Relaxed point defects in OsW7C8 (P-6m2)

Each is one defect in a periodic cell, named by the atoms that it adds and removes. Nearby atoms may have rearranged, and its site needn't be the most stable one. Unless it was free, the lattice is the bulk crystal's, which may come from another functional.

One C vacancy (C47Os6W42), relaxed in r2SCAN:
95
Lattice="0 10.0734 0 8.7239 -5.0367 0 0 0 -11.2842" pbc="T T T"
W 1.442 2.525 -11.279
Os 2.91 5.04 -11.28
W 5.821 5.038 -11.28
Os 8.722 5.034 -11.28
W 1.456 7.55 -11.28
C 5.838 -3.327 -9.876
C 8.715 -3.334 -9.878
C 4.389 -0.832 -9.895
C 8.708 1.644 -9.876
C 2.91 1.678 -9.883
C 5.823 1.652 -9.895
C 1.429 4.193 -9.878
C 4.371 4.198 -9.881
C 7.271 4.192 -9.883
C 2.913 6.717 -9.883
C 1.458 9.226 -9.881
W 4.387 -2.519 -8.464
W 0.005 -0.003 -8.465
W 2.915 0.012 -8.467
W 5.841 -0.014 -8.483
W 1.466 2.512 -8.461
W 4.355 2.506 -8.467
W 7.283 2.497 -8.464
W 2.912 5.034 -8.465
W 5.824 5.051 -8.463
W 1.445 7.541 -8.463
W 7.276 -2.531 -8.429
W 0.014 5.038 -8.429
C 4.373 -0.834 -7.052
C 7.279 -0.845 -7.056
C 5.817 1.666 -7.052
C 1.461 -0.844 -7.049
C 0.005 1.671 -7.039
C 2.91 1.678 -7.044
C 1.463 4.197 -7.039
C 4.369 4.194 -7.049
C 7.27 4.19 -7.046
C 0.006 6.714 -7.037
C 2.914 6.719 -7.046
C 5.821 6.711 -7.037
W 4.36 -2.514 -5.642
W 7.278 -2.513 -5.636
W 2.91 -0.007 -5.645
Os 5.819 -0.002 -5.645
W 8.723 -0.01 -5.636
W 1.452 2.519 -5.636
W 4.369 2.52 -5.645
W 7.265 2.518 -5.642
Os 2.911 5.038 -5.642
W 5.818 5.03 -5.641
W 1.461 7.557 -5.641
Os 0 10.07 -5.642
C 5.818 -3.356 -4.24
C 8.722 -3.356 -4.234
C 4.357 -0.841 -4.244
C 7.269 -0.839 -4.236
C 2.907 1.68 -4.242
C 5.815 1.684 -4.244
C 1.452 4.199 -4.234
C 4.366 4.198 -4.238
C 7.268 4.197 -4.239
C -0.001 6.713 -4.24
C 2.907 6.718 -4.239
C 1.455 9.23 -4.238
W 7.255 -2.517 -2.814
W 2.902 0.014 -2.823
W 5.811 0.003 -2.827
W 8.715 0.012 -2.814
W 1.461 2.514 -2.817
W 4.347 2.516 -2.823
W 7.28 2.515 -2.821
W 2.906 5.039 -2.818
W 8.721 5.037 -2.818
W 5.817 5.056 -2.816
W 1.437 7.544 -2.816
W 4.37 7.549 -2.821
C 8.713 -3.358 -1.393
C 5.819 -3.349 -1.399
C 4.342 -0.846 -1.422
C 7.245 -0.825 -1.376
C 2.901 1.683 -1.401
C 5.811 1.699 -1.422
C 8.718 1.672 -1.399
C 1.449 4.206 -1.393
C 4.364 4.203 -1.399
C 7.267 4.197 -1.398
C 2.907 6.718 -1.398
C 1.45 9.229 -1.399
Os 5.745 0.041 -0.051
W 4.367 -2.506 0
W 7.285 -2.487 0.001
W 2.902 -0.01 -0.001
W 8.704 -0.029 0.001
W 4.368 2.529 -0.001
W 7.261 2.507 0
